Relaxed structures from a DFT study of an adatom of H on free-standing monolayer GeSe (puckered)

They can include metastable forms and reference structures, such as a clean host or a free molecule. Learned potentials proposed many of the starting structures, and made any amorphous part.

A slab (Ge50HSe50, charge +2, net moment 1 μB), relaxed in r2SCAN+rVV10:
101
Lattice="18.8253 0 0 0 23.1651 0 0 0 19" pbc="T T F"
Ge 0.014 4.587 7.732
Ge 3.779 4.566 7.735
Ge 7.531 4.561 7.745
Ge 11.282 4.565 7.735
Ge 15.047 4.587 7.732
Ge 0.004 9.213 7.703
Ge 3.775 9.217 7.709
Ge 7.531 9.217 7.709
Ge 11.286 9.217 7.709
Ge 15.057 9.213 7.703
Se 1.891 7.482 7.805
Se 5.653 7.477 7.809
Se 9.408 7.477 7.809
Se 13.17 7.481 7.805
Se 16.943 7.476 7.802
Ge 0.005 13.845 7.832
Ge 15.056 13.845 7.832
Ge 0.052 0.042 7.899
Ge 15.009 0.042 7.899
Se 1.887 2.834 7.903
Se 5.651 2.826 7.912
Se 9.41 2.826 7.912
Se 13.174 2.834 7.903
Se 16.943 2.863 7.885
Se 1.896 12.128 7.909
Se 13.165 12.129 7.909
Se 16.943 12.119 7.895
Se 5.657 12.155 7.937
Se 9.404 12.155 7.937
Ge 3.773 13.871 7.853
Ge 7.53 13.896 7.866
Ge 11.288 13.872 7.853
Ge 0.015 18.436 7.876
Ge 15.046 18.436 7.876
Ge 3.8 23.148 7.885
Ge 7.53 23.122 7.883
Ge 11.261 23.148 7.885
Se 16.943 16.733 8.027
Ge 3.762 18.53 7.955
Ge 7.53 18.538 7.977
Ge 11.299 18.531 7.955
Se 1.886 21.433 8.022
Se 5.652 21.388 8.037
Se 9.409 21.388 8.037
Se 13.175 21.432 8.022
Se 16.943 21.442 7.999
Se 1.888 16.762 8.058
Se 5.639 16.808 8.076
Se 9.422 16.809 8.076
Se 13.173 16.762 8.057
Se 0.004 5.195 10.191
Se 3.768 5.192 10.191
Se 7.53 5.19 10.202
Se 11.292 5.192 10.191
Se 15.057 5.195 10.191
Se 0.003 9.757 10.187
Se 3.771 9.761 10.194
Se 7.531 9.76 10.196
Se 11.29 9.761 10.194
Se 15.058 9.757 10.187
Ge 16.943 20.489 10.174
Se 0 0.634 10.326
Se 3.767 0.586 10.339
Se 7.53 0.58 10.336
Se 11.294 0.586 10.339
Se 15.061 0.634 10.325
Ge 1.89 6.931 10.269
Ge 5.651 6.926 10.274
Ge 9.41 6.926 10.274
Ge 13.17 6.931 10.269
Ge 16.943 6.931 10.266
Ge 16.943 11.48 10.347
Se -0.001 14.362 10.321
Se 3.766 14.402 10.341
Se 7.53 14.438 10.348
Se 11.295 14.403 10.341
Se 15.061 14.363 10.321
Ge 5.657 2.325 10.394
Ge 9.404 2.325 10.394
Ge 1.904 2.355 10.387
Ge 13.157 2.355 10.387
Ge 16.943 2.389 10.359
Ge 1.887 11.483 10.357
Ge 5.652 11.486 10.38
Ge 9.409 11.486 10.38
Ge 13.174 11.483 10.357
Se 0.027 19.086 10.389
Se 3.738 19.141 10.413
Se 7.53 19.109 10.435
Se 11.323 19.142 10.413
Se 15.034 19.086 10.389
Ge 1.876 16.089 10.514
Ge 13.184 16.09 10.513
Ge 16.943 16.073 10.495
Ge 5.641 16.153 10.529
Ge 9.42 16.153 10.529
Ge 1.924 20.927 10.488
Ge 5.657 20.858 10.519
Ge 9.403 20.858 10.519
Ge 13.137 20.928 10.488
H 16.943 21.514 11.297

A slab (Ge50HSe50, charge +1), relaxed in r2SCAN+rVV10:
101
Lattice="18.8253 0 0 0 23.1651 0 0 0 19" pbc="T T F"
Ge 7.567 4.631 7.842
Ge 11.296 4.605 7.838
Ge 15.025 4.633 7.843
Ge 3.778 9.241 7.835
Ge 7.541 9.219 7.835
Ge 11.295 9.217 7.844
Ge 15.049 9.219 7.834
Ge 18.813 9.241 7.835
Ge 3.77 13.835 7.831
Ge 7.541 13.838 7.834
Ge 11.295 13.835 7.833
Ge 15.05 13.838 7.832
Ge 18.821 13.835 7.83
Ge 3.768 18.442 7.824
Ge 18.823 18.441 7.822
Ge 7.533 18.473 7.842
Ge 11.295 18.501 7.849
Ge 15.057 18.472 7.838
Ge 3.78 23.063 7.789
Ge 18.813 23.06 7.781
Ge 15.066 23.152 7.848
Se 1.881 2.932 7.926
Ge 3.819 4.694 7.867
Ge 18.772 4.696 7.869
Ge 7.525 23.153 7.852
Ge 11.295 23.156 7.858
Se 5.648 2.917 7.958
Se 9.416 2.872 7.977
Se 13.176 2.873 7.976
Se 16.944 2.919 7.96
Se 1.884 7.518 7.965
Se 5.649 7.487 7.975
Se 9.415 7.483 7.979
Se 13.175 7.483 7.978
Se 16.942 7.488 7.976
Se 1.883 12.107 7.969
Se 5.658 12.113 7.974
Se 9.418 12.105 7.977
Se 13.172 12.105 7.975
Se 16.933 12.112 7.972
Se 1.883 16.723 7.971
Se 5.659 16.736 7.98
Se 16.932 16.735 7.977
Se 9.421 16.768 7.999
Se 13.169 16.767 7.997
Se 1.884 21.364 7.963
Se 5.649 21.392 7.995
Se 9.4 21.433 8.003
Se 13.191 21.433 8.001
Se 16.943 21.39 7.991
Ge 1.879 1.955 10.082
Se 3.792 0.558 10.297
Se 7.504 0.609 10.307
Se 11.296 0.572 10.315
Se 15.088 0.608 10.303
Se 18.797 0.552 10.288
Se 0.002 5.226 10.306
Se 3.764 5.22 10.306
Se 7.532 5.181 10.307
Se 11.295 5.178 10.301
Se 15.059 5.183 10.308
Se 3.77 9.805 10.293
Se 7.532 9.794 10.292
Se 11.295 9.792 10.303
Se 15.058 9.795 10.291
Se 18.82 9.806 10.293
Se 3.769 14.415 10.292
Se 7.54 14.425 10.296
Se 11.295 14.423 10.294
Se 15.051 14.424 10.293
Se 18.821 14.414 10.29
Se 0.002 19.036 10.287
Se 3.763 19.036 10.29
Se 7.53 19.077 10.306
Se 11.296 19.114 10.307
Se 15.061 19.075 10.303
Ge 9.425 2.316 10.439
Ge 13.167 2.315 10.439
Ge 5.693 2.392 10.41
Ge 16.9 2.389 10.41
Ge 5.668 6.939 10.438
Ge 9.422 6.915 10.439
Ge 13.167 6.916 10.439
Ge 16.921 6.942 10.439
Ge 1.886 6.975 10.42
Ge 1.883 11.535 10.429
Ge 5.658 11.533 10.433
Ge 9.415 11.524 10.436
Ge 13.175 11.524 10.435
Ge 16.933 11.533 10.432
Ge 1.882 16.134 10.434
Ge 5.652 16.141 10.44
Ge 16.939 16.141 10.438
Ge 1.882 20.743 10.434
Ge 16.95 20.759 10.45
Ge 9.419 16.15 10.455
Ge 13.172 16.15 10.453
Ge 5.64 20.761 10.453
Ge 9.405 20.826 10.458
Ge 13.187 20.825 10.456
H 1.878 2.965 11.219

A slab (Ge50HSe50, net moment 1 μB), relaxed in r2SCAN+rVV10:
101
Lattice="18.8253 0 0 0 23.1651 0 0 0 19" pbc="T T F"
Se 16.943 21.466 7.359
Ge 0.009 23.112 7.359
Ge 15.052 23.112 7.359
Ge 0.001 4.585 7.524
Ge 3.757 4.593 7.55
Ge 7.53 4.584 7.545
Ge 15.06 4.585 7.524
Ge 3.755 23.084 7.498
Ge 7.53 23.117 7.523
Ge 11.306 23.084 7.498
Se 16.943 2.854 7.633
Ge 11.304 4.593 7.55
Ge 0.002 9.237 7.593
Ge 3.77 9.23 7.598
Ge 7.53 9.228 7.602
Ge 11.29 9.23 7.598
Ge 15.059 9.237 7.593
Ge 0.002 13.865 7.621
Ge 3.759 13.872 7.619
Ge 7.53 13.882 7.628
Ge 11.301 13.872 7.619
Ge 15.059 13.865 7.621
Ge 3.763 18.504 7.59
Ge 7.53 18.479 7.581
Ge 11.297 18.504 7.59
Ge 15.085 18.531 7.629
Ge 18.801 18.531 7.629
Se 1.875 21.346 7.621
Se 13.185 21.346 7.621
Se 1.882 2.864 7.666
Se 5.641 2.859 7.657
Se 9.42 2.859 7.657
Se 13.178 2.864 7.666
Se 1.885 7.507 7.715
Se 5.651 7.499 7.729
Se 9.41 7.499 7.729
Se 13.176 7.507 7.715
Se 16.943 7.511 7.709
Se 5.639 16.762 7.745
Se 9.421 16.761 7.745
Se 5.655 21.381 7.667
Se 9.406 21.381 7.667
Se 1.883 12.138 7.759
Se 13.178 12.138 7.759
Se 16.943 12.141 7.757
Se 5.646 12.153 7.759
Se 9.415 12.153 7.759
Se 1.858 16.807 7.763
Se 13.202 16.807 7.763
Se 16.943 16.778 7.764
Se 15.094 0.456 9.852
Se 18.792 0.456 9.852
Se 3.751 0.52 9.954
Se 11.309 0.52 9.954
Se 7.53 0.552 9.975
Se 7.53 5.141 10.009
Se 3.759 5.153 10.012
Se 11.302 5.153 10.012
Se 15.067 5.155 9.986
Se 18.819 5.155 9.986
Se 3.76 19.129 10.034
Se 7.53 19.1 10.026
Se 11.301 19.129 10.034
Ge 1.831 2.201 10.105
Ge 13.23 2.201 10.105
Ge 16.943 2.19 10.072
Ge 5.629 2.262 10.105
Ge 9.431 2.262 10.105
Se 0 9.803 10.054
Se 3.768 9.804 10.056
Se 7.53 9.815 10.058
Se 11.293 9.804 10.056
Se 15.061 9.803 10.054
Se 0.002 14.457 10.077
Se 3.758 14.47 10.073
Se 7.53 14.469 10.082
Se 11.303 14.47 10.073
Se 15.059 14.457 10.077
Se 0.007 19.111 10.104
Se 15.053 19.112 10.104
Ge 16.943 20.713 10.095
Ge 5.658 20.841 10.135
Ge 9.403 20.841 10.135
Ge 1.894 20.886 10.103
Ge 13.167 20.886 10.103
Ge 1.873 6.879 10.16
Ge 5.647 6.871 10.174
Ge 9.413 6.871 10.174
Ge 13.188 6.879 10.16
Ge 16.943 6.882 10.154
Ge 1.883 11.528 10.209
Ge 5.645 11.538 10.208
Ge 9.416 11.538 10.208
Ge 13.177 11.528 10.209
Ge 16.943 11.529 10.208
Ge 1.876 16.19 10.216
Ge 5.644 16.198 10.202
Ge 9.416 16.198 10.202
Ge 13.184 16.191 10.215
Ge 16.943 16.18 10.215
H 16.943 21.046 11.641

A slab (Ge50HSe50, net moment 1 μB), relaxed in r2SCAN+rVV10:
101
Lattice="18.8253 0 0 0 23.1651 0 0 0 19" pbc="T T F"
Se 1.891 3.158 7.854
Ge 3.853 4.749 7.945
Ge 7.513 4.569 7.999
Ge 11.299 4.593 7.996
Ge 15.088 4.56 8.007
Ge 18.744 4.737 7.95
Ge 11.298 9.232 8.039
Ge 3.775 9.272 8.033
Ge 18.815 9.271 8.033
Ge 7.529 23.1 8.028
Ge 11.295 23.108 8.034
Ge 15.058 23.097 8.035
Se 5.612 2.86 8.15
Se 9.414 2.86 8.132
Se 13.181 2.857 8.137
Se 1.883 7.539 8.128
Ge 7.554 9.275 8.052
Ge 15.041 9.272 8.053
Ge -0.002 13.873 8.089
Ge 3.766 13.872 8.088
Ge 7.535 13.866 8.082
Ge 11.296 13.874 8.087
Ge 15.056 13.868 8.084
Ge 3.768 18.482 8.111
Ge 7.539 18.465 8.08
Ge 11.293 18.463 8.066
Ge 15.049 18.467 8.085
Ge 18.821 18.484 8.114
Ge 3.778 23.05 8.123
Ge 18.81 23.055 8.149
Se 16.986 2.847 8.169
Se 9.411 7.513 8.16
Se 13.184 7.511 8.162
Se 5.668 7.56 8.159
Se 16.926 7.556 8.162
Se 1.882 12.147 8.21
Se 5.648 12.143 8.203
Se 9.418 12.142 8.205
Se 13.175 12.144 8.207
Se 16.942 12.144 8.206
Se 9.416 16.735 8.214
Se 13.172 16.736 8.215
Se 1.881 16.76 8.238
Se 5.649 16.75 8.228
Se 16.94 16.753 8.231
Se 5.663 21.337 8.174
Se 16.925 21.336 8.18
Se 9.413 21.381 8.19
Se 13.174 21.379 8.193
Se 1.881 21.33 8.266
Ge 1.872 1.787 10.021
Se 0.008 5.221 10.417
Se 3.762 5.224 10.413
Se 7.522 5.179 10.449
Se 7.537 0.572 10.473
Se 11.293 0.562 10.478
Se 15.045 0.564 10.482
Se 11.297 5.174 10.453
Se 15.072 5.176 10.455
Se 0 9.813 10.5
Se 3.766 9.812 10.499
Se 7.541 9.822 10.514
Se 11.297 9.803 10.501
Se 15.052 9.821 10.515
Se 3.767 14.44 10.549
Se 7.534 14.431 10.543
Se 11.295 14.437 10.548
Se 15.055 14.434 10.545
Se 7.551 19.057 10.534
Se 11.291 19.07 10.519
Se 15.035 19.053 10.539
Se 3.886 0.433 10.606
Se 18.694 0.411 10.638
Ge 5.667 2.301 10.613
Ge 9.421 2.296 10.591
Ge 13.166 2.294 10.595
Ge 16.919 2.285 10.634
Ge 1.884 6.95 10.579
Ge 5.651 6.927 10.607
Ge 9.41 6.897 10.605
Ge 13.184 6.896 10.607
Ge 16.944 6.923 10.61
Se 18.823 14.441 10.55
Se 3.784 19.054 10.572
Se 18.806 19.057 10.575
Ge 5.668 20.792 10.638
Ge 16.919 20.792 10.642
Ge 1.883 11.537 10.659
Ge 5.651 11.54 10.655
Ge 9.427 11.542 10.657
Ge 13.166 11.541 10.659
Ge 16.941 11.539 10.656
Ge 1.883 16.165 10.69
Ge 5.656 16.162 10.683
Ge 9.413 16.164 10.675
Ge 13.176 16.166 10.676
Ge 16.934 16.163 10.686
Ge 1.883 20.759 10.718
Ge 9.417 20.799 10.65
Ge 13.169 20.796 10.653
H 1.881 2.847 11.146

A slab (Ge50HSe50, net moment 1 μB), relaxed in r2SCAN+rVV10:
101
Lattice="18.8253 0 0 0 23.1651 0 0 0 19" pbc="T T F"
Ge 18.702 0.161 7.93
Se 1.798 21.687 7.859
Ge 3.808 0.063 7.964
Ge 3.757 4.633 8.021
Ge 7.517 4.624 8.041
Ge 11.249 4.596 8.026
Ge 18.795 4.641 8.011
Ge 15.003 4.651 8.034
Ge 15.034 9.223 8.037
Ge 18.808 9.235 8.047
Ge 11.292 13.836 8.032
Ge 15.042 13.831 8.032
Ge 18.805 18.41 8.017
Ge 7.525 18.463 8.045
Ge 11.281 18.486 8.027
Ge 15.052 18.488 7.998
Ge 7.449 23.065 8.038
Ge 11.247 23.129 8.001
Ge 15.022 23.139 7.975
Se 1.863 2.906 8.119
Se 13.143 2.888 8.15
Se 16.893 2.936 8.141
Ge 3.751 9.243 8.057
Ge 7.513 9.244 8.055
Ge 11.272 9.239 8.051
Ge 7.533 13.849 8.068
Ge 18.809 13.847 8.067
Ge 3.756 13.866 8.088
Se 16.916 16.72 8.14
Se 13.142 21.407 8.121
Se 16.934 21.445 8.091
Se 5.636 2.909 8.164
Se 9.371 2.865 8.164
Se 1.868 7.513 8.179
Se 5.631 7.516 8.183
Se 9.389 7.515 8.182
Se 13.147 7.501 8.167
Se 16.925 7.503 8.165
Se 1.873 12.133 8.2
Se 5.636 12.136 8.204
Se 9.411 12.112 8.176
Se 13.167 12.104 8.176
Se 16.927 12.113 8.179
Se 1.877 16.707 8.237
Se 5.658 16.707 8.172
Se 9.413 16.746 8.186
Se 13.173 16.768 8.166
Ge 3.773 18.446 8.218
Se 5.56 21.34 8.227
Se 9.375 21.384 8.156
Ge 1.943 20.329 10.008
Se 3.721 0.585 10.422
Se 15.038 0.563 10.433
Se 18.794 0.608 10.402
Se 15.063 19.132 10.439
Se 7.485 0.538 10.478
Se 11.266 0.546 10.457
Se 3.743 5.191 10.484
Se 7.511 5.195 10.499
Se 11.264 5.181 10.483
Se 15.024 5.202 10.494
Se 18.803 5.188 10.475
Se 3.75 9.817 10.516
Se 7.519 9.82 10.514
Se 11.281 9.808 10.509
Se 15.041 9.791 10.496
Se 18.807 9.81 10.506
Se 7.556 14.404 10.525
Se 11.307 14.434 10.488
Se 15.039 14.432 10.488
Se 18.787 14.411 10.526
Se 18.724 19.039 10.48
Se 7.551 19.064 10.503
Se 11.297 19.094 10.475
Ge 16.92 20.886 10.548
Ge 1.855 2.324 10.572
Ge 5.613 2.286 10.615
Ge 9.373 2.262 10.613
Ge 13.147 2.278 10.596
Ge 16.907 2.315 10.591
Ge 1.861 6.915 10.631
Ge 5.627 6.917 10.636
Ge 9.395 6.918 10.636
Ge 13.135 6.921 10.625
Ge 16.918 6.917 10.621
Ge 9.403 11.548 10.637
Ge 13.167 11.525 10.636
Ge 16.917 11.526 10.636
Se 3.763 14.439 10.553
Ge 9.42 16.147 10.643
Ge 5.666 16.163 10.627
Ge 13.172 16.171 10.621
Ge 16.917 16.155 10.605
Ge 9.413 20.813 10.612
Ge 13.162 20.839 10.578
Ge 1.864 11.538 10.652
Ge 5.638 11.544 10.657
Ge 1.854 16.13 10.687
Se 3.904 18.856 10.728
Ge 5.657 20.751 10.693
H 1.885 21.378 11.141

A slab (Ge50HSe50, net moment 1 μB), relaxed in r2SCAN+rVV10:
101
Lattice="18.8253 0 0 0 23.1651 0 0 0 19" pbc="T T F"
Se 1.863 3.161 7.853
Ge 3.844 4.731 7.949
Ge 18.734 4.759 7.937
Ge 7.496 4.556 8.009
Ge 11.287 4.594 7.993
Ge 15.072 4.577 7.989
Ge 11.288 9.227 8.009
Ge 3.775 9.267 8.005
Ge 7.547 9.266 8.024
Ge 15.034 9.274 8.021
Ge 18.816 9.27 8.002
Ge -0.001 13.871 8.039
Ge 3.768 13.874 8.042
Ge 7.534 13.869 8.036
Ge 11.294 13.874 8.037
Ge 15.055 13.864 8.03
Ge 11.299 18.471 8.029
Ge 15.053 18.473 8.042
Ge 7.534 23.106 8.032
Ge 11.297 23.119 8.027
Ge 15.063 23.112 8.016
Se 9.406 2.858 8.14
Se 13.174 2.864 8.129
Se 16.974 2.871 8.14
Se 1.882 7.536 8.111
Se 9.403 7.505 8.144
Se 13.177 7.511 8.14
Se 5.663 7.551 8.144
Se 16.921 7.56 8.137
Ge -0.001 18.487 8.073
Ge 3.77 18.492 8.079
Ge 7.543 18.477 8.053
Ge 18.816 23.055 8.094
Se 5.6 2.842 8.181
Se 1.884 12.147 8.166
Se 5.649 12.144 8.162
Se 9.415 12.144 8.161
Se 13.171 12.141 8.157
Se 16.943 12.141 8.157
Se 9.421 16.744 8.17
Se 13.177 16.742 8.169
Se 1.885 16.766 8.195
Se 5.652 16.762 8.189
Se 16.942 16.756 8.183
Se 5.668 21.345 8.167
Se 16.929 21.347 8.154
Se 9.419 21.387 8.18
Se 13.18 21.393 8.174
Ge 3.782 23.066 8.156
Se 1.887 21.338 8.25
Ge 1.907 1.789 10.017
Se -0.001 5.234 10.405
Se 3.754 5.227 10.413
Se 11.292 5.181 10.447
Se 15.067 5.19 10.439
Se 7.551 0.557 10.483
Se 11.301 0.562 10.474
Se 15.058 0.576 10.463
Se 7.515 5.183 10.454
Se -0.001 9.822 10.466
Se 3.765 9.823 10.468
Se 7.537 9.83 10.482
Se 11.292 9.813 10.465
Se 15.048 9.832 10.48
Se 3.768 14.444 10.502
Se 7.536 14.439 10.496
Se 11.297 14.44 10.497
Se 15.057 14.431 10.491
Se 18.823 14.442 10.499
Se 7.56 19.046 10.51
Se 18.806 19.048 10.537
Se 3.784 19.054 10.544
Se 11.304 19.065 10.487
Se 15.044 19.055 10.499
Se 18.711 0.448 10.576
Ge 5.673 2.272 10.646
Ge 9.426 2.292 10.598
Ge 13.172 2.299 10.587
Ge 16.926 2.31 10.602
Ge 5.644 6.932 10.596
Ge 9.404 6.903 10.594
Ge 13.178 6.908 10.588
Ge 16.937 6.94 10.589
Ge 1.88 6.959 10.565
Ge 1.882 11.547 10.618
Ge 5.65 11.55 10.616
Ge 16.939 11.55 10.612
Ge 9.423 11.551 10.616
Ge 13.162 11.552 10.613
Ge 1.883 16.166 10.646
Ge 5.657 16.166 10.643
Ge 9.416 16.17 10.629
Ge 13.179 16.164 10.629
Ge 16.934 16.161 10.637
Ge 5.674 20.787 10.625
Ge 9.425 20.788 10.636
Ge 13.176 20.795 10.629
Ge 16.925 20.787 10.615
Se 3.902 0.396 10.651
Ge 1.88 20.753 10.698
H 1.891 2.845 11.147

A slab (Ge50HSe50, charge +1), relaxed in HSE06:
101
Lattice="18.9911 0 0 0 23.0254 0 0 0 19" pbc="T T F"
Ge 7.591 0.014 7.85
Ge 11.395 4.601 7.846
Ge 3.812 9.203 7.831
Ge 7.611 9.177 7.832
Ge 11.394 9.172 7.846
Ge 15.178 9.178 7.833
Ge 18.977 9.203 7.831
Ge 3.803 13.759 7.813
Ge 7.608 13.762 7.818
Ge 11.394 13.759 7.819
Ge 15.18 13.762 7.819
Ge 18.985 13.759 7.814
Ge 3.802 18.339 7.804
Ge 18.987 18.339 7.805
Ge 7.601 18.373 7.824
Ge 11.395 18.403 7.836
Ge 15.188 18.373 7.826
Ge 3.81 22.936 7.775
Ge 18.978 22.936 7.777
Ge 11.395 0.022 7.863
Ge 15.199 0.015 7.852
Se 1.899 2.928 7.931
Se 5.696 2.918 7.942
Se 17.093 2.918 7.944
Ge 7.633 4.632 7.85
Ge 15.156 4.632 7.851
Ge 3.853 4.697 7.876
Ge 18.936 4.697 7.877
Se 1.899 7.478 7.942
Se 1.899 12.029 7.937
Se 5.708 12.034 7.941
Se 9.502 12.026 7.947
Se 13.287 12.026 7.947
Se 17.081 12.034 7.942
Se 1.899 16.619 7.934
Se 5.711 16.631 7.943
Se 17.078 16.631 7.944
Se 1.898 21.235 7.939
Se 9.497 2.866 7.961
Se 13.292 2.866 7.962
Se 5.699 7.445 7.954
Se 9.498 7.435 7.964
Se 13.291 7.435 7.965
Se 17.089 7.445 7.955
Se 9.505 16.667 7.968
Se 13.284 16.667 7.969
Se 5.699 21.27 7.973
Se 9.482 21.32 7.984
Se 13.308 21.32 7.985
Se 17.091 21.271 7.975
Ge 1.899 1.948 10.08
Se 3.818 0.557 10.281
Se 7.565 0.62 10.305
Se 11.394 0.582 10.321
Se 15.224 0.62 10.307
Se 18.971 0.558 10.283
Se 11.394 5.15 10.311
Se 3.8 5.214 10.313
Se 7.595 5.155 10.317
Se 15.194 5.156 10.318
Se 18.989 5.214 10.314
Se 3.804 9.75 10.29
Se 7.599 9.739 10.289
Se 11.394 9.735 10.304
Se 15.189 9.74 10.29
Se 18.985 9.75 10.29
Se 3.803 14.325 10.274
Se 7.606 14.335 10.279
Se 11.394 14.334 10.28
Se 15.182 14.335 10.28
Se 18.986 14.325 10.274
Se 0.001 18.914 10.272
Se 3.797 18.914 10.271
Se 7.596 18.96 10.289
Se 11.395 19.003 10.294
Se 15.193 18.96 10.291
Ge 9.506 2.328 10.424
Ge 13.283 2.328 10.425
Ge 5.741 2.406 10.391
Ge 17.048 2.406 10.393
Ge 5.72 6.928 10.421
Ge 9.505 6.89 10.427
Ge 13.283 6.89 10.427
Ge 17.069 6.928 10.422
Ge 1.899 6.966 10.4
Ge 1.899 11.483 10.399
Ge 5.708 11.481 10.403
Ge 9.499 11.471 10.41
Ge 13.29 11.471 10.41
Ge 17.081 11.481 10.404
Ge 1.899 16.048 10.398
Ge 5.702 16.055 10.404
Ge 9.501 16.063 10.423
Ge 13.288 16.063 10.424
Ge 17.087 16.054 10.405
Ge 1.899 20.622 10.407
Ge 5.69 20.64 10.428
Ge 17.099 20.64 10.43
Ge 9.487 20.715 10.435
Ge 13.302 20.715 10.436
H 1.901 2.953 11.225

A slab (Ge50HSe50, net moment 1 μB), relaxed in HSE06:
101
Lattice="18.9911 0 0 0 23.0254 0 0 0 19" pbc="T T F"
Se 17.092 21.331 7.373
Ge 0.004 22.982 7.369
Ge 15.19 22.982 7.369
Ge 0.002 4.565 7.51
Ge 3.792 4.569 7.535
Ge 7.597 4.557 7.532
Ge 11.401 4.569 7.535
Ge 15.191 4.565 7.51
Ge 3.787 22.956 7.5
Ge 7.597 22.988 7.523
Ge 11.406 22.956 7.5
Se 1.9 2.84 7.641
Se 5.69 2.83 7.634
Se 9.503 2.83 7.634
Se 13.294 2.84 7.641
Se 17.092 2.834 7.607
Ge 0.002 9.184 7.555
Ge 3.804 9.177 7.56
Ge 7.597 9.174 7.563
Ge 11.389 9.177 7.56
Ge 15.191 9.184 7.555
Ge 0.002 13.788 7.581
Ge 3.794 13.797 7.581
Ge 7.596 13.808 7.589
Ge 11.399 13.797 7.581
Ge 15.191 13.788 7.582
Ge 3.794 18.408 7.575
Ge 7.597 18.385 7.567
Ge 11.399 18.408 7.575
Ge 15.215 18.424 7.606
Ge 18.969 18.424 7.605
Se 1.891 21.215 7.602
Se 5.703 21.249 7.643
Se 9.49 21.249 7.644
Se 13.302 21.215 7.602
Se 5.701 7.443 7.678
Se 9.492 7.443 7.678
Se 1.902 7.452 7.664
Se 13.291 7.452 7.664
Se 17.092 7.457 7.659
Se 1.901 12.058 7.696
Se 5.697 12.075 7.697
Se 9.496 12.075 7.697
Se 13.292 12.058 7.696
Se 17.092 12.06 7.694
Se 1.877 16.7 7.72
Se 5.69 16.663 7.702
Se 9.503 16.663 7.702
Se 13.316 16.701 7.721
Se 17.092 16.669 7.714
Se 15.224 0.461 9.857
Se 18.96 0.461 9.856
Se 3.782 0.511 9.956
Se 7.597 0.541 9.977
Se 11.411 0.511 9.957
Ge 17.092 2.198 10.049
Se 3.793 5.124 9.994
Se 7.597 5.109 9.992
Se 11.4 5.124 9.994
Se 15.198 5.127 9.969
Se 18.986 5.127 9.969
Se 0 9.74 10.015
Se 3.802 9.742 10.017
Se 11.391 9.742 10.017
Se 15.193 9.74 10.015
Se 7.597 9.753 10.018
Se 0.002 14.355 10.04
Se 3.793 14.369 10.037
Se 7.597 14.372 10.046
Se 11.4 14.369 10.037
Se 15.191 14.355 10.04
Se 3.791 19.006 10.023
Se 7.596 18.978 10.016
Se 11.402 19.006 10.023
Ge 1.851 2.206 10.083
Ge 13.342 2.205 10.084
Ge 5.68 2.256 10.084
Ge 9.513 2.256 10.084
Ge 5.698 6.844 10.128
Ge 9.495 6.844 10.128
Ge 1.891 6.854 10.114
Ge 13.302 6.854 10.114
Ge 17.092 6.857 10.108
Ge 1.9 11.468 10.147
Ge 5.695 11.478 10.147
Ge 9.498 11.478 10.147
Ge 13.293 11.468 10.147
Ge 17.092 11.468 10.146
Se 0.006 18.977 10.084
Se 15.186 18.977 10.085
Ge 17.092 20.568 10.081
Ge 5.705 20.72 10.11
Ge 9.488 20.72 10.11
Ge 1.907 20.762 10.08
Ge 13.286 20.762 10.08
Ge 1.894 16.088 10.17
Ge 5.694 16.102 10.156
Ge 9.499 16.102 10.156
Ge 13.299 16.089 10.17
Ge 17.092 16.08 10.164
H 17.094 20.895 11.631

A slab (Ge50HSe50, charge -1), relaxed in r2SCAN+rVV10:
101
Lattice="18.8253 0 0 0 23.1651 0 0 0 19" pbc="T T F"
Se 1.882 2.798 7.081
Ge 0.063 4.466 7.073
Ge 3.702 4.466 7.073
Ge 0.011 9.194 7.115
Ge 3.754 9.194 7.115
Ge 7.509 9.207 7.135
Ge 11.295 9.191 7.134
Ge 15.081 9.207 7.136
Ge 0.005 13.892 7.148
Ge 3.76 13.892 7.148
Ge 7.524 13.882 7.147
Ge 11.295 13.881 7.147
Ge 15.066 13.882 7.147
Ge 7.476 4.518 7.191
Ge 15.114 4.519 7.191
Ge 11.295 4.583 7.198
Ge 7.526 18.538 7.201
Ge 11.295 18.517 7.2
Ge 15.064 18.538 7.201
Ge 3.767 18.579 7.241
Ge 18.823 18.579 7.241
Ge 11.295 23.119 7.244
Se 5.63 2.764 7.349
Se 16.96 2.764 7.349
Se 1.882 7.47 7.251
Se 5.64 7.486 7.276
Se 9.399 7.478 7.284
Se 13.192 7.478 7.284
Se 16.95 7.487 7.276
Se 1.882 12.163 7.268
Se 5.638 12.159 7.267
Se 9.409 12.153 7.271
Se 13.181 12.153 7.271
Se 16.952 12.159 7.268
Se 1.882 16.846 7.338
Se 5.634 16.82 7.321
Se 9.407 16.789 7.291
Se 13.183 16.789 7.291
Se 16.956 16.82 7.321
Ge 7.533 23.146 7.264
Ge 15.057 23.146 7.264
Ge 0.049 0.096 7.361
Ge 3.716 0.096 7.361
Se 9.415 2.854 7.351
Se 13.175 2.854 7.352
Se 9.419 21.397 7.381
Se 13.171 21.397 7.381
Se 1.882 21.471 7.407
Se 5.636 21.472 7.397
Se 16.954 21.471 7.397
Se 0.024 5.126 9.564
Se 3.74 5.126 9.564
Se 7.504 5.173 9.626
Se 11.295 5.209 9.639
Se 15.086 5.173 9.626
Se 0.008 9.819 9.57
Se 3.757 9.819 9.569
Se 7.521 9.826 9.583
Se 11.295 9.816 9.577
Se 15.069 9.826 9.583
Se 0.005 14.47 9.604
Se 3.76 14.47 9.604
Se 7.523 14.459 9.599
Se 11.295 14.462 9.598
Se 15.067 14.459 9.6
Se 7.551 0.566 9.719
Se 11.295 0.562 9.692
Se 15.039 0.566 9.719
Ge 1.882 6.838 9.72
Ge 5.574 6.862 9.734
Ge 9.379 6.908 9.742
Ge 13.211 6.908 9.742
Ge 17.016 6.862 9.735
Ge 1.882 11.542 9.717
Ge 5.631 11.544 9.716
Ge 9.408 11.543 9.718
Ge 13.182 11.543 9.718
Ge 16.959 11.544 9.716
Ge 9.408 16.188 9.737
Ge 13.182 16.188 9.737
Se 11.295 19.043 9.665
Se 3.771 19.127 9.698
Se 7.537 19.069 9.655
Se 15.053 19.069 9.655
Se 18.819 19.127 9.698
Se 3.819 0.429 9.845
Se 18.77 0.429 9.844
Ge 5.611 2.254 9.827
Ge 9.418 2.296 9.813
Ge 13.171 2.296 9.813
Ge 16.979 2.253 9.827
Ge 1.882 16.2 9.77
Ge 5.645 16.192 9.759
Ge 16.945 16.192 9.759
Ge 5.667 20.84 9.837
Ge 9.42 20.781 9.819
Ge 13.17 20.781 9.819
Ge 16.923 20.84 9.837
Ge 1.882 20.872 9.846
Ge 1.882 1.97 10.53
H 1.882 1.169 11.928
